Relaxed structures from a DFT study of these cases:
- bulk polar (Pca21) Hf0.5Zr0.5O2; ordered alloy, at +2% biaxial strain in its (001) plane
- bulk bcc Mo; stress-free
- a shorted capacitor of polar (Pca21) Hf0.5Zr0.5O2 (001) between Mo(110) electrodes; 8 cation planes thick, ordered alloy, at +2% biaxial strain, bcc Mo strained to fit the film, abrupt single-domain model

They can include metastable forms, forms that only their symmetry keeps from distorting, and reference structures, such as a clean host or a free molecule. Many lattices were held, and may come from another functional. Learned potentials proposed many of the starting structures, and made any amorphous part.

The film's bulk crystal (Hf0.5Zr0.5O2), relaxed in r2SCAN+rVV10 with the lattice of its (001) plane held:
{"group": "P2_1", "cell": {"a": 5.136, "b": 4.998, "c": 5.35, "beta": 90.02}, "sites": [["Hf", "2a", 0.2665, 0.5047, 0.4682], ["O", "2a", 0.0638, 0.8598, 0.3664], ["O", "2a", 0.0707, 0.3647, 0.1346], ["O", "2a", 0.4651, 0.7536, 0.7234], ["O", "2a", 0.4676, 0.2538, 0.7723], ["Zr", "2a", 0.2644, 0.0033, 0.0307]]}

A periodic stack of film and electrode (24 Hf, 55 Mo, 96 O and 24 Zr atoms), relaxed in r2SCAN+rVV10 with its third lattice vector free:
199
Lattice="5.3502 0 0 0.0046 15.4074 0 0.7445 -7.08 31.0926" pbc="T T T"
Hf 5.248 5.107 0.047
O 0.844 1.595 0.581
O 3.502 6.113 0.621
O 3.499 11.258 0.646
O 0.817 11.849 0.724
O 3.579 0.981 0.767
O 0.868 6.733 0.778
O 1.493 4.025 1.039
O 4.143 8.768 1.116
O 1.451 9.25 1.134
O 4.185 3.677 1.175
O 4.147 13.89 1.159
O 1.452 14.376 1.16
Hf 0.2 2.594 2.368
Zr 2.832 5.105 2.396
Hf 0.184 7.821 2.432
Zr 2.853 10.253 2.401
Hf 0.196 12.922 2.424
Zr 2.871 -0.097 2.461
O 1.983 1.638 3.099
O 4.638 6.117 3.121
O 4.673 0.964 3.188
O 1.965 6.79 3.161
O 4.659 11.251 3.165
O 1.982 11.934 3.162
O 3.861 3.73 3.649
O 1.171 4.018 3.588
O 3.903 8.856 3.647
O 1.212 9.188 3.661
O 3.932 13.96 3.689
O 1.23 14.306 3.687
Hf 5.208 -0.083 4.948
Zr 2.534 2.647 4.901
Hf 5.192 5.057 4.883
Zr 2.533 7.795 4.928
Hf 5.203 10.202 4.925
Zr 2.533 12.926 4.958
O 3.412 0.923 5.616
O 0.74 1.621 5.632
O 3.422 6.069 5.601
O 0.725 6.764 5.621
O 3.424 11.21 5.64
O 0.742 11.894 5.672
O 4.177 3.675 6.145
O 1.476 4.036 6.118
O 1.469 -1.103 6.201
O 4.173 8.821 6.165
O 1.474 9.174 6.164
O 4.172 13.948 6.195
Zr 2.87 -0.055 7.442
Hf 0.192 2.659 7.4
Zr 2.864 5.067 7.397
Hf 0.19 7.789 7.403
Zr 2.854 10.212 7.431
Hf 0.195 12.939 7.446
O 4.672 0.947 8.122
O 1.987 1.671 8.087
O 4.658 6.089 8.105
O 1.987 6.806 8.072
O 4.655 11.245 8.161
O 1.973 11.927 8.156
O 3.92 3.682 8.645
O 1.223 4.05 8.633
O 3.921 -1.446 8.696
O 1.222 -1.094 8.714
O 3.914 8.836 8.669
O 1.214 9.18 8.66
Hf 5.186 -0.07 9.94
Zr 2.519 2.649 9.913
Hf 5.189 5.045 9.888
Zr 2.528 7.775 9.897
Hf 5.211 10.2 9.913
Zr 2.53 12.952 9.958
O 3.391 6.041 10.548
O 3.379 0.892 10.569
O 0.701 1.661 10.562
O 0.701 6.791 10.553
O 3.428 11.221 10.644
O 0.747 11.884 10.698
O 4.147 3.663 11.142
O 1.443 4.053 11.131
O 4.158 -1.47 11.207
O 1.463 -1.1 11.235
O 4.173 8.835 11.171
O 1.479 9.173 11.152
Hf 5.546 -2.451 12.446
Hf 5.548 2.651 12.39
Zr 2.868 5.047 12.388
Hf 5.548 7.768 12.356
Zr 2.849 10.218 12.395
Zr 2.898 -0.023 12.464
O 2.038 1.75 12.939
O 4.74 0.866 12.994
O 4.688 6.044 12.993
O 2.009 6.838 12.966
O 4.656 11.24 13.211
O 1.987 11.93 13.193
O 3.951 3.642 13.633
O 1.254 4.076 13.631
O 3.978 -1.489 13.732
O 3.911 8.82 13.675
O 1.224 9.178 13.652
O 1.244 -1.075 13.764
Hf 5.148 5.032 14.844
Zr 2.469 2.684 14.882
Zr 2.478 7.705 14.851
Hf 5.17 10.089 14.868
Zr 2.496 -2.378 14.95
Hf 5.143 -0.029 14.969
O 3.261 0.822 15.234
O 0.637 1.757 15.281
O 3.302 5.96 15.339
O 0.615 6.815 15.411
O 1.061 11.573 15.762
O 3.775 11.514 15.851
O 4.062 3.624 16.148
O 1.289 4.149 16.151
O 3.995 8.9 16.21
O 1.376 9.063 16.188
O 3.976 -1.402 16.27
O 1.261 -1.235 16.317
Hf 5.22 -2.777 17.113
Zr 2.82 0.104 17.329
Hf 5.548 2.685 17.281
Hf 5.451 7.76 17.286
Zr 2.6 10.309 17.29
Zr 2.872 4.922 17.367
O 4.839 0.795 17.483
O 2.163 2.026 17.479
O 4.278 6.259 17.745
O 1.576 6.489 18.068
O 1.575 -3.376 18.334
O 4.399 10.885 18.287
Mo 5.139 0.732 19.64
Mo 2.325 2.374 19.619
Mo 3.418 -3.168 19.741
Mo 1.487 7.902 19.746
Mo 0.617 -1.915 19.817
Mo 4.618 3.666 19.842
Mo 1.629 5.097 19.813
Mo 3.848 9.28 19.8
Mo 0.883 10.59 19.761
Mo 4.248 6.493 19.859
Mo 2.932 -0.543 19.975
Mo 0.854 2.916 21.84
Mo 2.352 10.004 21.85
Mo 4.78 -4 21.884
Mo 4.323 -1.233 21.945
Mo 1.351 0.214 21.909
Mo 3.793 1.583 21.89
Mo 3.242 4.366 21.886
Mo 5.694 5.801 21.886
Mo 2.789 7.187 21.881
Mo 5.259 8.584 21.892
Mo 1.844 -2.655 21.953
Mo 5.223 0.876 24.048
Mo 2.332 2.282 24.021
Mo 4.759 3.665 24.032
Mo 1.823 5.045 24.011
Mo 4.253 6.482 24.023
Mo 1.345 7.901 24.023
Mo 3.774 9.282 24.042
Mo 0.856 -4.758 24.075
Mo 3.321 -3.358 24.053
Mo 5.766 -1.932 24.058
Mo 2.804 -0.515 24.064
Mo 3.277 4.354 26.149
Mo 2.815 7.148 26.147
Mo 2.31 -5.421 26.223
Mo 4.755 -4.088 26.234
Mo 1.82 -2.677 26.185
Mo 4.246 -1.265 26.217
Mo 1.367 0.222 26.247
Mo 3.773 1.582 26.227
Mo 0.832 2.962 26.234
Mo 5.749 5.777 26.157
Mo 5.219 8.574 26.205
Mo 4.234 6.35 28.146
Mo 5.781 -1.95 28.225
Mo 2.919 -0.595 28.203
Mo 1.474 7.913 28.171
Mo 4.701 3.763 28.255
Mo 3.826 -6.252 28.396
Mo 0.716 -4.894 28.422
Mo 3.242 -3.47 28.357
Mo 5.192 0.76 28.406
Mo 2.306 2.48 28.365
Mo 1.747 5.045 28.358
O 2.11 -1.969 29.578
O 5.015 -3.275 29.703
O 4.224 2.279 29.717
O 1.418 1.466 29.914
O 1.508 6.655 29.855
O 4.165 7.514 29.887
Zr 3.259 0.735 31.02
Hf 5.942 3.125 31.042
Zr 3.245 5.881 31.021
Hf 5.927 8.196 31.006
Zr 3.398 -4.514 31.086
